Relaxed structures from a DFT study of an N vacancy near the interface of Si3N4 on the polar faces of Al0.25Ga0.75N

They can include metastable forms and reference structures, such as a clean host or a free molecule. Learned potentials proposed many of the starting structures, and made any amorphous part.

A reaction's end (Al20Ga55H22N145Si50, charge +2), relaxed in r2SCAN:
292
Lattice="11.4786 0 0 -0.4415 11.4701 0 -0.3003 -0.2072 23.7841" pbc="T T T"
H 7.287 10.295 0.031
N 10.196 1.202 0.474
N 0.041 6.636 0.541
N 9.173 4.414 0.687
N 6.99 1.982 0.785
N 3.832 2.72 0.842
N 0.749 3.53 0.838
N 6.091 5.03 0.778
N 2.128 8.901 0.845
N 10.564 9.682 0.826
N 4.302 11.087 0.786
N 1.637 0.419 0.939
N 3.104 5.81 0.948
N 8.305 7.371 0.932
N 5.247 8.045 0.921
N 7.471 10.42 1.015
Ga 8.739 2.502 1.25
Ga 10.141 7.86 1.342
Al 9.253 10.968 1.322
Ga 6.541 0.278 1.429
Ga 3.355 0.899 1.446
Al 0.407 1.682 1.352
Ga 5.689 3.19 1.407
Ga 10.951 4.876 1.408
Ga 1.793 7.052 1.378
Al 0.842 10.191 1.417
Ga 2.579 4.104 1.461
Ga 7.836 5.574 1.461
Al 4.764 6.273 1.462
Ga 3.904 9.332 1.502
Ga 6.989 8.63 1.56
N 9.231 10.932 3.241
N 0.361 1.754 3.268
N 8.794 2.515 3.257
N 10.965 4.846 3.321
N 10.103 7.84 3.303
N 0.862 10.075 3.328
N 6.533 0.2 3.376
N 3.493 0.953 3.387
N 5.665 3.321 3.364
N 2.577 4.056 3.406
N 7.828 5.547 3.384
N 4.828 6.327 3.385
N 1.735 7.111 3.377
N 3.902 9.318 3.428
N 6.954 8.608 3.467
Ga 1.686 0.444 3.918
Ga 10.103 1.239 3.937
Ga 7 2.009 3.927
Al 3.042 5.827 3.924
Ga 10.552 9.644 3.938
Ga 3.903 2.752 3.985
Ga 0.808 3.515 3.962
Ga 9.203 4.285 3.959
Al 6.092 5.055 3.984
Ga -0.031 6.611 3.999
Ga 8.337 7.34 3.991
Al 5.221 8.077 4.024
Al 2.14 8.855 3.996
Ga 7.459 10.429 3.977
Ga 4.346 11.142 4.033
N 1.698 0.454 5.893
N 10.106 1.219 5.891
N 6.992 1.946 5.898
N 3.896 2.744 5.929
N 0.781 3.537 5.919
N 9.253 4.297 5.92
N 6.117 5.038 5.878
N 2.999 5.838 5.851
N 8.341 7.353 5.939
N 5.204 8.127 5.912
N 2.171 8.847 5.901
N 10.542 9.636 5.899
N 7.427 10.442 5.939
N -0.031 6.559 5.959
N 4.373 11.124 5.987
Al 6.549 0.205 6.526
Ga 8.764 2.483 6.497
Ga 5.671 3.243 6.519
Ga 2.574 4.045 6.518
Al 10.994 4.795 6.514
Ga 7.879 5.556 6.516
Ga 4.771 6.314 6.509
Al 1.728 7.092 6.489
Ga 6.987 8.632 6.525
Al 3.897 9.364 6.522
Ga 0.842 10.14 6.544
Ga 9.219 10.911 6.533
Ga 3.458 0.958 6.557
Ga 0.393 1.731 6.551
Ga 10.113 7.865 6.555
N 6.541 0.204 8.435
N 8.763 2.476 8.441
N 11.012 4.779 8.412
N 1.735 7.091 8.384
N 3.927 9.323 8.416
N 3.431 0.99 8.526
N 0.43 1.689 8.528
N 5.634 3.262 8.478
N 2.62 3.998 8.486
N 7.837 5.554 8.489
N 4.823 6.308 8.471
N 10.098 7.896 8.536
N 6.964 8.605 8.505
N 0.86 10.183 8.525
N 9.223 10.905 8.489
Ga 9.23 4.272 8.981
Al 6.081 5.01 9.012
Ga -0.017 6.581 9.014
Al 5.212 8.076 9.017
Ga 10.104 1.223 9.095
Ga 6.985 1.988 9.078
Al 3.902 2.742 9.095
Ga 0.857 3.5 9.125
Ga 3.023 5.803 9.088
Ga 8.321 7.349 9.076
Ga 2.162 8.849 9.113
Ga 7.441 10.419 9.067
Ga 4.314 11.126 9.061
Al 1.732 0.447 9.166
Ga 10.578 9.705 9.175
N 9.238 4.246 10.902
N 6.073 4.96 10.9
N 0.015 6.615 10.945
N 5.19 8.07 10.909
N 10.094 1.266 11.042
N 3.898 2.747 11.002
N 2.972 5.829 11.045
N 7.448 10.43 11.036
N 4.274 11.035 11.01
N 1.711 0.45 11.103
N 7.047 1.975 11.06
N 0.827 3.481 11.133
N 2.184 8.793 11.092
N 8.345 7.361 11.171
N 10.594 9.777 11.206
Ga 7.827 5.417 11.426
Ga 10.984 4.842 11.518
Ga 6.891 8.682 11.517
Ga 6.468 0.174 11.586
Al 8.811 2.526 11.559
Ga 5.655 3.196 11.63
Ga 4.781 6.255 11.561
Ga 10.248 7.942 11.554
Al 3.923 9.261 11.614
Ga 3.493 0.96 11.712
Al 0.367 1.693 11.657
Al 1.691 7.055 11.692
Ga 2.606 4.042 11.781
Ga 9.152 11.019 11.764
Ga 0.984 10.131 11.877
H 0.24 1.49 13.235
Si 8.35 7.261 13.191
H 3.803 1.123 13.299
N 8.021 5.617 13.341
N 6.115 -0.03 13.421
N 8.993 2.896 13.36
N 10.777 5.201 13.445
N 6.987 8.261 13.432
N 5.031 6.086 13.457
N 9.933 7.792 13.467
N 1.36 7.163 13.566
N 4.089 8.662 13.569
N 5.572 3.129 13.728
N 2.939 4.282 13.657
N 9.056 -0.022 13.799
N 1.613 9.831 13.823
H 6.542 3.387 13.945
H -0.029 4.541 13.875
Si 9.149 4.516 13.89
H 4.283 9.601 13.959
Si -0.258 6.841 14.113
Si 5.519 7.58 14.061
Si 4.543 4.639 14.212
H 0.435 2.644 14.298
Si 2.403 8.332 14.322
Si 5.603 1.321 14.429
H 9.348 10.949 14.352
Si 6.99 11.191 14.474
Si 8.864 1.703 14.56
N 0.534 3.39 15.001
N 7.275 1.379 15.123
Si 2.154 3.907 15.12
Si 0.929 10.594 15.121
N 1.539 0.797 15.384
N 9.168 4.305 15.562
N 10.703 10.623 15.556
N 3.362 2.747 15.708
N 4.679 0.451 15.772
N 10.1 1.822 15.784
N 5.832 7.635 15.772
N 6.678 10.171 15.79
N 4.677 4.86 15.94
N 10.996 6.844 15.855
Si 10.593 3.457 16.018
N 2.895 8.041 15.998
Si -0.086 0.798 16.145
Si 3.034 1.182 16.149
H 9.01 5.106 16.158
N 1.9 5.284 16.238
Si 7.237 8.586 16.192
Si 9.709 7.686 16.722
Si 4.466 7.908 16.748
Si 4.518 3.37 16.843
N 1.336 9.996 16.759
Si 5.308 10.857 16.767
H 6.412 2.094 16.921
Si 3.403 5.421 17.045
Si 0.443 5.788 16.995
Si -0.312 10.201 17.181
N 11.014 4.258 17.446
N 4.342 9.541 17.405
Si 2.572 9.139 17.463
N 5.681 2.385 17.577
H 6.737 6.044 17.718
N 2.604 1.362 17.793
N 10.296 8.95 17.82
N -0.116 0.318 17.877
N 9.292 6.512 17.916
N 6.85 0.133 18.034
N 3.46 4.029 18.046
N 4.067 6.707 17.953
N 7.223 8.766 18.034
H 2.075 0.615 18.216
H 8.139 8.362 18.262
N 0.561 6.786 18.422
H 8.769 2.134 18.46
Si 7.864 5.961 18.657
Si 2.653 2.75 18.791
Si 7.385 10.448 18.8
Si 10.046 3.898 18.903
Si 5.882 1.303 19.006
N 9.651 2.217 18.962
N 8.334 4.422 19.192
Si 10.52 6.546 19.198
N 2.116 8.857 19.195
Si 10.386 0.713 19.287
N 8.985 10.706 19.389
Si 10.125 9.332 19.537
Si 4.244 6.261 19.675
Si 6.447 8.113 19.712
N 4.956 -0.05 19.801
N 1.272 3.041 19.813
Si 1.573 7.282 19.791
N 10.897 5.011 19.91
N 3.803 2.321 19.971
N 5.41 4.911 20.018
N 2.528 5.867 20.101
N 7.481 6.859 20.117
N 6.383 2.477 20.237
N 9.859 7.798 20.161
N 4.845 7.928 20.156
N 6.622 9.766 20.177
Si 7.106 4.03 20.314
N 2.133 0.335 20.361
Si 1.721 10.08 20.443
Si 1.094 4.668 20.459
N -0.024 9.902 20.487
Si 4.879 3.385 20.625
Si 3.761 0.765 20.655
Si 4.739 9.779 20.673
Si 1.122 1.614 20.915
N 10.986 0.949 21.003
H -0.374 10.733 20.989
Si 8.688 7.379 21.348
N 0.682 7.379 21.405
H 0.159 8.254 21.389
N 3.122 9.898 21.542
Si 7.238 10.119 21.798
N 8.352 0.298 22.017
N 7.343 4.324 22.04
N 0.753 4.84 22.169
N 9.537 6.042 22.22
N 8.169 8.754 22.17
N 4.066 0.961 22.33
N 4.499 3.664 22.276
N 5.511 10.173 22.259
H 7.555 0.846 22.366
Si 9.799 1.267 22.39
N 1.666 2.316 22.394
N 10.101 3.046 22.377
H 5.478 6.149 22.402
Si -0.17 6.254 22.509
Si 8.952 4.41 22.701
Si 5.76 4.759 22.814
Si 4.036 10.852 22.83
Si 3.416 2.428 22.91
Si 0.365 3.363 22.901
H 1.905 8.675 23.608
H 10.223 9.456 23.586
H 7.939 7.312 23.706
H 4.978 7.89 23.684

A reaction's end (Al20Ga55H22N145Si50, charge +2), relaxed in HSE06:
292
Lattice="11.4786 0 0 -0.4415 11.4701 0 -0.3003 -0.2072 23.7841" pbc="T T T"
H 7.31 10.291 0.03
N 10.2 1.202 0.477
N 0.042 6.634 0.538
N 9.175 4.412 0.685
N 6.994 1.98 0.808
N 3.836 2.716 0.836
N 0.753 3.526 0.839
N 6.092 5.028 0.773
N 10.565 9.68 0.838
N 4.308 11.077 0.774
N 8.308 7.371 0.933
N 5.249 8.042 0.928
N 2.127 8.901 0.854
N 1.639 0.415 0.957
N 3.103 5.809 0.972
N 7.476 10.415 1.016
Ga 8.744 2.5 1.25
Ga 10.142 7.859 1.346
Al 9.255 10.967 1.329
Ga 6.544 0.271 1.425
Ga 3.364 0.894 1.438
Al 0.41 1.679 1.357
Ga 5.691 3.191 1.405
Ga 10.953 4.872 1.403
Ga 1.791 7.052 1.381
Al 0.841 10.189 1.429
Ga 2.582 4.096 1.461
Ga 7.835 5.574 1.456
Al 4.766 6.27 1.467
Ga 3.905 9.328 1.503
Ga 6.991 8.628 1.563
N 9.229 10.931 3.249
N 0.36 1.754 3.272
N 8.795 2.515 3.26
N 10.964 4.846 3.318
N 10.101 7.838 3.308
N 0.861 10.073 3.338
N 6.531 0.197 3.376
N 3.496 0.951 3.384
N 5.664 3.321 3.365
N 2.576 4.051 3.406
N 7.828 5.546 3.382
N 4.83 6.326 3.39
N 1.73 7.11 3.379
N 3.901 9.317 3.429
N 6.953 8.607 3.471
Ga 1.688 0.444 3.911
Ga 10.102 1.239 3.937
Ga 7 2.007 3.919
Al 3.04 5.826 3.916
Ga 10.549 9.641 3.94
Ga 3.903 2.751 3.982
Ga 0.805 3.517 3.96
Ga 9.203 4.285 3.958
Al 6.092 5.053 3.984
Ga -0.034 6.608 4
Ga 8.333 7.338 3.993
Al 5.22 8.077 4.025
Al 2.141 8.851 3.998
Ga 7.455 10.428 3.978
Ga 4.346 11.14 4.032
N 2.996 5.838 5.848
N 1.695 0.454 5.89
N 10.101 1.218 5.892
N 6.988 1.946 5.895
N 3.892 2.744 5.927
N 0.776 3.537 5.918
N 9.249 4.297 5.92
N 6.114 5.038 5.88
N 8.336 7.353 5.943
N 5.201 8.126 5.913
N 2.167 8.847 5.902
N 10.536 9.635 5.902
N 7.423 10.44 5.941
N -0.036 6.559 5.96
N 4.368 11.124 5.987
Al 6.545 0.205 6.522
Ga 0.389 1.731 6.545
Ga 8.76 2.482 6.492
Ga 5.666 3.241 6.513
Ga 2.57 4.045 6.511
Al 10.99 4.794 6.513
Ga 7.875 5.556 6.514
Ga 4.766 6.314 6.502
Al 1.724 7.09 6.485
Ga 6.981 8.633 6.524
Al 3.894 9.363 6.518
Ga 0.837 10.142 6.539
Ga 9.215 10.911 6.533
Ga 3.453 0.958 6.552
Ga 10.108 7.865 6.556
N 6.534 0.206 8.433
N 8.756 2.477 8.438
N 11.005 4.78 8.412
N 1.727 7.091 8.382
N 3.92 9.323 8.413
N 3.424 0.99 8.521
N 0.421 1.69 8.524
N 5.627 3.263 8.473
N 2.613 4 8.479
N 7.831 5.555 8.491
N 4.815 6.309 8.466
N 10.088 7.896 8.539
N 6.958 8.605 8.509
N 0.85 10.183 8.521
N 9.215 10.905 8.491
Ga 9.224 4.271 8.976
Al 6.071 5.011 9.007
Ga -0.025 6.583 9.01
Al 5.203 8.076 9.012
Ga 10.097 1.224 9.09
Ga 6.978 1.991 9.07
Al 3.894 2.744 9.087
Ga 0.852 3.5 9.118
Ga 3.016 5.804 9.082
Ga 8.313 7.349 9.071
Ga 2.154 8.851 9.103
Ga 7.432 10.421 9.065
Ga 4.307 11.127 9.052
Al 1.723 0.448 9.158
Ga 10.569 9.706 9.173
N 9.232 4.247 10.898
N 6.062 4.961 10.895
N 0.003 6.617 10.944
N 5.176 8.07 10.906
N 10.082 1.267 11.037
N 3.888 2.748 10.994
N 2.962 5.83 11.039
N 7.434 10.433 11.037
N 4.264 11.036 11.002
N 1.697 0.45 11.091
N 7.037 1.979 11.052
N 0.82 3.485 11.123
N 2.168 8.797 11.084
N 8.336 7.362 11.187
N 10.58 9.776 11.208
Ga 7.817 5.409 11.42
Ga 10.977 4.842 11.512
Ga 6.874 8.685 11.516
Ga 6.454 0.181 11.577
Al 0.358 1.698 11.642
Al 8.802 2.529 11.553
Ga 5.642 3.196 11.618
Ga 4.77 6.255 11.556
Ga 10.243 7.943 11.564
Al 3.906 9.262 11.6
Ga 3.479 0.96 11.698
Al 1.683 7.058 11.683
Ga 2.598 4.044 11.775
Ga 9.139 11.023 11.755
Ga 0.97 10.135 11.868
H 0.236 1.496 13.222
Si 8.329 7.255 13.164
H 3.758 1.124 13.289
N 8.011 5.613 13.331
N 6.094 0.003 13.413
N 8.983 2.904 13.355
N 10.774 5.2 13.443
N 6.966 8.253 13.425
N 5.02 6.083 13.454
N 9.914 7.776 13.481
N 1.345 7.171 13.555
N 4.064 8.664 13.566
N 5.558 3.13 13.721
N 2.932 4.286 13.654
N 9.035 -0.01 13.802
N 1.583 9.835 13.822
H 6.527 3.388 13.935
H -0.039 4.538 13.878
Si 9.145 4.522 13.882
Si 5.496 7.583 14.042
H 4.263 9.601 13.951
Si -0.263 6.834 14.104
Si 4.535 4.636 14.213
H 0.434 2.656 14.299
Si 2.377 8.342 14.319
Si 5.592 1.345 14.432
H 9.322 10.965 14.36
Si 6.963 11.217 14.462
Si 8.854 1.715 14.556
N 0.535 3.399 15.001
N 7.264 1.395 15.118
Si 2.159 3.908 15.12
Si 0.911 10.613 15.117
N 1.525 0.816 15.377
N 9.18 4.325 15.555
N 10.689 10.646 15.566
N 3.362 2.754 15.702
N 4.663 0.479 15.764
N 10.092 1.839 15.771
N 5.766 7.633 15.765
N 6.616 10.208 15.774
N 4.683 4.851 15.94
N -0.423 6.823 15.862
Si 10.591 3.466 16.011
N 2.838 8.041 16.001
H 8.557 8.128 15.963
Si -0.094 0.823 16.14
Si 3.023 1.193 16.143
H 9.013 5.116 16.158
N 1.919 5.264 16.251
Si 6.987 8.669 16.338
Si 4.4 7.917 16.75
Si 4.524 3.359 16.84
N 1.326 10.036 16.752
Si 5.271 10.902 16.788
H 6.417 2.083 16.926
Si 9.947 7.636 16.883
Si 0.472 5.735 17.021
Si 3.421 5.406 17.053
Si -0.307 10.252 17.191
N 4.281 9.569 17.364
N 11.023 4.237 17.452
Si 2.541 9.162 17.456
N 5.681 2.375 17.573
H 6.79 6.075 17.703
N 2.603 1.369 17.786
N 10.347 8.975 17.841
N -0.122 0.354 17.876
N 9.363 6.481 17.941
N 4.056 6.708 17.948
N 6.844 0.141 18.032
N 7.112 8.789 18.018
N 3.483 4.021 18.053
H 2.085 0.62 18.218
N 0.565 6.766 18.428
H 8.715 2.149 18.567
Si 7.901 6.011 18.667
Si 2.679 2.741 18.798
Si 7.375 10.4 18.755
Si 10.043 3.898 18.908
Si 5.885 1.307 19.015
N 9.64 2.224 18.975
N 8.349 4.455 19.195
N 2.102 8.856 19.182
Si 10.374 0.716 19.294
Si 10.553 6.519 19.264
N 8.984 10.703 19.364
Si 6.499 8.143 19.599
Si 10.107 9.336 19.555
Si 4.271 6.286 19.674
N 4.976 -0.058 19.801
N 1.309 3.042 19.824
Si 1.59 7.278 19.787
N 10.926 4.98 19.926
N 3.84 2.298 19.959
N 5.42 4.92 20.024
N 2.549 5.872 20.102
N 7.491 6.876 20.114
N 4.888 7.943 20.112
N 6.404 2.5 20.224
N 9.879 7.794 20.177
N 6.643 9.772 20.173
Si 7.106 4.068 20.306
N 2.141 0.333 20.352
Si 1.725 10.077 20.437
Si 1.128 4.664 20.474
N -0.022 9.906 20.486
Si 4.897 3.381 20.619
Si 3.774 0.742 20.656
Si 4.777 9.76 20.658
Si 1.134 1.612 20.912
N 10.994 0.951 21.002
H -0.363 10.735 20.991
Si 8.686 7.385 21.344
N 0.683 7.362 21.386
H 0.154 8.232 21.359
N 3.141 9.9 21.52
Si 7.257 10.114 21.782
N 8.371 0.292 22.021
N 7.346 4.336 22.038
N 0.769 4.835 22.179
N 9.543 6.037 22.214
N 8.196 8.762 22.177
H 7.567 0.844 22.34
N 4.069 0.95 22.329
N 4.505 3.653 22.268
N 5.527 10.163 22.252
Si 9.809 1.264 22.394
N 1.672 2.308 22.395
N 10.107 3.042 22.386
H 5.461 6.144 22.4
Si -0.17 6.243 22.506
Si 8.956 4.409 22.7
Si 5.76 4.757 22.806
Si 4.051 10.839 22.815
Si 3.424 2.419 22.903
Si 0.368 3.355 22.902
H 1.897 8.684 23.619
H 10.22 9.457 23.6
H 7.948 7.32 23.709
H 4.982 7.881 23.693

A reaction's end (Al20Ga55H22N145Si50, charge +2), relaxed in HSE06:
292
Lattice="11.4786 0 0 -0.4415 11.4701 0 -0.3003 -0.2072 23.7841" pbc="T T T"
H 7.312 10.287 0.038
N 10.199 1.204 0.482
N 0.039 6.635 0.542
N 9.174 4.412 0.69
N 6.993 1.981 0.82
N 3.832 2.717 0.839
N 0.752 3.529 0.839
N 6.091 5.029 0.779
N 10.564 9.68 0.843
N 4.304 11.08 0.779
N 8.307 7.371 0.941
N 5.25 8.043 0.933
N 2.126 8.901 0.857
N 1.637 0.416 0.969
N 3.102 5.81 0.988
N 7.475 10.416 1.025
Ga 8.747 2.5 1.246
Ga 10.141 7.858 1.345
Al 9.255 10.969 1.329
Ga 6.541 0.269 1.423
Ga 3.365 0.896 1.437
Al 0.407 1.682 1.355
Ga 5.687 3.193 1.402
Ga 10.953 4.876 1.401
Ga 1.786 7.054 1.379
Al 0.84 10.189 1.43
Ga 2.579 4.095 1.46
Ga 7.835 5.572 1.456
Al 4.768 6.271 1.467
Ga 3.904 9.33 1.501
Ga 6.992 8.628 1.566
N 0.36 1.755 3.276
N 8.796 2.515 3.264
N 10.965 4.846 3.322
N 10.101 7.837 3.314
N 0.861 10.072 3.343
N 9.231 10.931 3.254
N 6.532 0.196 3.379
N 3.497 0.951 3.387
N 5.663 3.321 3.368
N 2.576 4.05 3.409
N 7.83 5.546 3.388
N 4.832 6.327 3.395
N 1.73 7.111 3.385
N 3.902 9.316 3.433
N 6.955 8.607 3.479
Ga 1.689 0.445 3.905
Ga 10.103 1.239 3.935
Ga 7 2.007 3.913
Al 3.042 5.825 3.909
Ga 10.55 9.64 3.938
Ga 3.903 2.751 3.982
Ga 0.806 3.517 3.958
Ga 9.205 4.284 3.955
Al 6.093 5.051 3.983
Ga -0.032 6.607 3.999
Ga 8.335 7.336 3.994
Al 5.22 8.077 4.024
Al 2.142 8.851 3.997
Ga 7.456 10.429 3.975
Ga 4.347 11.14 4.03
N 2.999 5.835 5.848
N 1.698 0.452 5.891
N 10.105 1.217 5.894
N 6.99 1.946 5.895
N 3.894 2.742 5.929
N 0.78 3.536 5.92
N 9.252 4.295 5.924
N 6.116 5.036 5.882
N 5.202 8.125 5.917
N 2.169 8.845 5.906
N 10.539 9.633 5.908
N 7.425 10.441 5.944
N -0.033 6.558 5.968
N 8.34 7.351 5.954
N 4.37 11.123 5.988
Al 6.546 0.206 6.519
Ga 0.393 1.73 6.541
Ga 8.761 2.479 6.488
Ga 5.668 3.238 6.512
Ga 2.574 4.043 6.51
Al 10.994 4.79 6.51
Ga 7.876 5.55 6.508
Ga 4.768 6.311 6.499
Al 1.73 7.088 6.483
Ga 6.981 8.635 6.516
Al 3.895 9.364 6.517
Ga 0.842 10.141 6.535
Ga 9.217 10.911 6.529
Ga 3.456 0.956 6.551
Ga 10.114 7.864 6.553
N 6.536 0.206 8.433
N 8.758 2.474 8.437
N 11.013 4.774 8.413
N 1.735 7.087 8.385
N 3.922 9.323 8.415
N 3.429 0.987 8.523
N 0.427 1.688 8.523
N 5.631 3.26 8.475
N 2.62 3.998 8.483
N 7.833 5.548 8.496
N 4.819 6.305 8.466
N 6.959 8.607 8.512
N 0.855 10.179 8.523
N 9.219 10.905 8.491
N 10.094 7.892 8.56
Ga 9.232 4.263 8.968
Al 6.069 5.006 9.01
Ga -0.01 6.57 9.001
Ga 8.308 7.344 9.028
Al 5.201 8.072 9.007
Ga 10.102 1.226 9.085
Ga 6.98 1.989 9.075
Al 3.899 2.74 9.091
Ga 0.863 3.493 9.119
Ga 3.025 5.799 9.088
Ga 2.16 8.847 9.106
Ga 7.434 10.427 9.061
Ga 4.313 11.125 9.058
Al 1.73 0.445 9.155
Ga 10.575 9.717 9.165
N 9.246 4.239 10.893
N 6.066 4.955 10.9
N 0.016 6.604 10.948
N 5.179 8.065 10.899
N 10.091 1.267 11.031
N 3.894 2.743 10.999
N 2.972 5.827 11.046
N 7.439 10.44 11.031
N 4.274 11.031 11.008
N 1.7 0.44 11.084
N 7.043 1.979 11.058
N 0.831 3.478 11.13
N 2.174 8.789 11.089
N 8.355 7.358 11.223
N 10.581 9.772 11.229
Ga 7.825 5.38 11.405
Ga 10.988 4.826 11.512
Ga 10.247 7.93 11.461
Ga 6.861 8.704 11.498
Ga 6.457 0.183 11.598
Al 0.368 1.688 11.644
Al 8.809 2.523 11.554
Ga 5.644 3.188 11.636
Ga 4.78 6.255 11.574
Al 3.914 9.258 11.608
Ga 3.48 0.953 11.707
Al 1.697 7.052 11.694
Ga 2.611 4.038 11.788
Ga 9.136 11.039 11.757
Ga 0.99 10.135 11.876
Si 8.272 7.248 13.115
H 0.245 1.47 13.221
H 3.708 1.093 13.287
N 8.046 5.617 13.319
N 6.124 0.005 13.435
N 8.998 2.905 13.352
N 10.77 5.225 13.442
N 6.966 8.271 13.4
N 5.047 6.089 13.466
N 9.928 7.803 13.491
N 1.363 7.164 13.574
N 4.084 8.667 13.566
N 5.567 3.126 13.738
N 2.94 4.301 13.66
N 9.056 -0.011 13.796
N 1.593 9.817 13.821
H 6.535 3.388 13.949
Si 9.154 4.515 13.896
H -0.042 4.553 13.887
H 9.968 8.741 13.891
H 4.28 9.604 13.954
Si 5.516 7.591 14.08
Si 4.54 4.646 14.228
Si -0.202 6.787 14.172
H 0.446 2.652 14.3
Si 2.413 8.339 14.337
H 9.356 11.002 14.37
Si 5.634 1.341 14.471
Si 6.993 11.196 14.495
Si 8.875 1.715 14.562
N 0.533 3.42 14.975
N 7.298 1.39 15.139
Si 2.158 3.925 15.13
Si 0.941 10.597 15.13
N 1.542 0.797 15.391
N 10.707 10.611 15.538
N 9.18 4.302 15.559
N 3.356 2.76 15.706
N 4.693 0.477 15.776
N 10.125 1.825 15.761
N 5.833 7.647 15.775
N 6.691 10.168 15.796
N 4.664 4.865 15.949
N 10.975 6.852 15.873
Si 10.607 3.458 16.02
N 2.893 8.032 15.998
Si -0.081 0.788 16.149
Si 3.042 1.194 16.155
H 9.007 5.083 16.177
N 1.889 5.293 16.244
Si 7.212 8.59 16.334
N 1.329 9.99 16.749
Si 9.651 7.693 16.784
Si 4.473 7.926 16.759
Si 5.324 10.864 16.788
H 6.407 2.104 16.942
Si 4.507 3.376 16.856
Si 0.428 5.79 17.017
Si 3.393 5.434 17.057
Si -0.315 10.189 17.183
N 11.02 4.252 17.448
N 4.299 9.57 17.37
Si 2.567 9.141 17.46
N 5.666 2.387 17.585
H 6.761 6.064 17.738
N 2.601 1.375 17.791
N 10.304 8.942 17.826
N -0.124 0.31 17.862
N 9.33 6.471 17.932
N 6.853 0.143 18.038
N 4.065 6.719 17.953
N 7.095 8.788 18.045
N 3.452 4.037 18.052
H 2.097 0.619 18.227
N 0.568 6.782 18.432
H 8.73 2.145 18.56
Si 7.887 6 18.685
Si 2.659 2.752 18.805
Si 7.372 10.388 18.764
Si 10.042 3.907 18.909
Si 5.889 1.298 19.015
N 9.662 2.222 18.955
N 8.339 4.438 19.205
Si 10.53 6.547 19.218
N 2.119 8.854 19.185
Si 10.375 0.702 19.284
N 8.977 10.704 19.373
Si 10.098 9.327 19.526
Si 6.5 8.143 19.606
Si 4.267 6.294 19.682
N 4.971 -0.05 19.806
N 1.281 3.046 19.822
Si 1.583 7.281 19.79
N 10.913 5.008 19.915
N 3.806 2.315 19.98
N 5.412 4.918 20.033
N 2.544 5.878 20.107
N 7.479 6.866 20.137
N 4.887 7.944 20.128
N 6.387 2.494 20.231
N 9.869 7.796 20.177
N 6.634 9.776 20.19
Si 7.097 4.059 20.313
N 2.136 0.335 20.354
Si 1.723 10.077 20.429
Si 1.107 4.676 20.463
N -0.023 9.903 20.455
Si 4.885 3.383 20.624
Si 3.767 0.749 20.657
Si 4.777 9.759 20.665
Si 1.126 1.614 20.911
N 10.989 0.949 21.001
H -0.37 10.722 20.97
Si 8.681 7.386 21.345
N 0.682 7.375 21.398
H 0.143 8.239 21.359
N 3.136 9.905 21.523
Si 7.254 10.111 21.791
N 8.368 0.292 22.031
N 7.342 4.328 22.046
N 0.76 4.839 22.176
N 9.537 6.039 22.224
N 8.192 8.759 22.194
H 7.564 0.846 22.345
N 4.063 0.952 22.334
N 4.503 3.655 22.279
N 5.523 10.164 22.266
Si 9.808 1.263 22.386
N 1.665 2.31 22.397
N 10.104 3.042 22.389
H 5.458 6.146 22.409
Si -0.176 6.249 22.499
Si 8.953 4.411 22.7
Si 5.759 4.757 22.807
Si 4.045 10.841 22.814
Si 3.418 2.422 22.902
Si 0.364 3.359 22.898
H 1.894 8.684 23.621
H 10.215 9.455 23.604
H 7.949 7.325 23.716
H 4.986 7.885 23.698
